Relaxed point defects in SnGe2Si2 (I-4)

Each is one defect in a periodic cell, named by the atoms that it adds and removes. Nearby atoms may have rearranged, and its site needn't be the most stable one. Unless it was free, the lattice is the bulk crystal's, which may come from another functional.

One interstitial Si atom (Ge40Si41Sn20, charge +2), relaxed in r2SCAN+rVV10:
101
Lattice="9.0502 9.0502 -5.7416 13.5753 -4.5251 -2.8708 0 -9.0502 -11.4832" pbc="T T T"
Ge 20.75 -5.486 -18.528
Si 16.252 -5.465 -17.31
Si 19.947 -3.573 -17.333
Si 14.529 -1.847 -17.127
Ge 14.549 -6.414 -15.911
Ge 12.619 -2.658 -15.93
Ge 21.656 -2.644 -15.919
Sn 18.111 -4.524 -15.792
Ge 16.23 -0.971 -15.674
Ge 16.232 -10.019 -15.638
Si 11.725 -10 -14.453
Si 11.689 -0.975 -14.49
Si 20.778 -0.954 -14.457
Si 15.469 0.97 -14.492
Si 15.422 -8.104 -14.446
Sn 13.557 -4.538 -14.362
Sn 4.536 -4.546 -14.331
Si 8.084 -2.684 -14.26
Si 17.159 -2.672 -14.264
Si 9.994 -6.371 -14.248
Ge 10 -1.89 -13.059
Ge 19.069 -1.89 -13.052
Ge 17.154 1.884 -13.052
Ge 10.015 -10.934 -13.049
Ge 8.089 -7.174 -13.04
Ge 17.139 -7.171 -13.049
Sn 13.575 0.004 -13.028
Sn 13.568 -9.047 -12.921
Ge 11.696 -5.502 -12.788
Ge 6.407 -3.561 -12.784
Ge 15.478 -3.615 -12.837
Si 7.208 -5.477 -11.592
Si 16.265 -5.493 -11.573
Si 10.868 -3.586 -11.608
Sn 9.057 -9.052 -11.49
Sn 9.016 -0.022 -11.51
Sn 18.139 0.017 -11.505
Si 3.578 -7.215 -11.373
Si 12.62 -7.206 -11.375
Si 14.547 -1.885 -11.416
Si 5.476 -1.847 -11.387
Si 21.678 1.846 -11.38
Si 12.603 1.88 -11.418
Ge 5.494 -6.401 -10.187
Ge 14.538 -6.408 -10.182
Ge 12.588 -2.706 -10.17
Ge 14.556 2.707 -10.173
Sn 9.043 4.528 -10.055
Sn 9.044 -4.53 -10.045
Si 13.585 -0.008 -10.044
Ge 1.871 -8.09 -9.93
Ge 10.927 -8.094 -9.92
Ge 7.16 -0.964 -9.913
Ge 16.293 -0.988 -9.919
Ge 10.863 0.979 -9.922
Ge 19.993 0.961 -9.911
Si 11.686 -0.97 -8.671
Si 6.374 0.953 -8.712
Si 15.462 0.967 -8.675
Sn 13.592 -4.552 -8.582
Sn 4.538 -4.524 -8.625
Sn 22.617 4.515 -8.617
Sn 13.559 4.555 -8.583
Si 0.934 -6.382 -8.529
Si 10.013 -6.372 -8.521
Si 8.077 -2.685 -8.519
Si 17.164 -2.708 -8.481
Si 9.986 2.701 -8.491
Si 19.068 2.679 -8.515
Ge 9.957 -1.908 -7.252
Ge 8.08 1.874 -7.296
Ge 10.014 7.169 -7.306
Sn 4.535 -0.009 -7.177
Ge 17.194 1.897 -7.245
Ge 2.621 -5.449 -7.105
Sn 13.579 -0.002 -7.067
Ge 11.69 -5.496 -7.043
Ge 6.392 -3.559 -7.049
Ge 15.461 -3.575 -7.035
Ge 11.688 3.569 -7.041
Ge 15.465 5.49 -7.044
Si 7.232 -5.467 -5.863
Si 1.844 -3.567 -5.838
Si 10.906 -3.589 -5.828
Si 7.203 3.569 -5.838
Si 10.886 5.481 -5.839
Sn 9.035 0.011 -5.721
Si 14.547 -1.887 -5.598
Si 5.483 -1.849 -5.634
Si 12.601 1.883 -5.604
Ge 3.563 -2.642 -4.441
Ge 12.601 -2.649 -4.418
Ge 5.499 2.642 -4.423
Sn 9.056 -4.527 -4.292
Sn 9.048 4.52 -4.304
Ge 7.167 -0.967 -4.166
Ge 10.917 0.961 -4.164
Si 2.685 -0.965 -2.964
Si 6.376 0.948 -2.964
Si 8.099 -2.677 -2.767
Sn 4.529 -0.002 -1.436
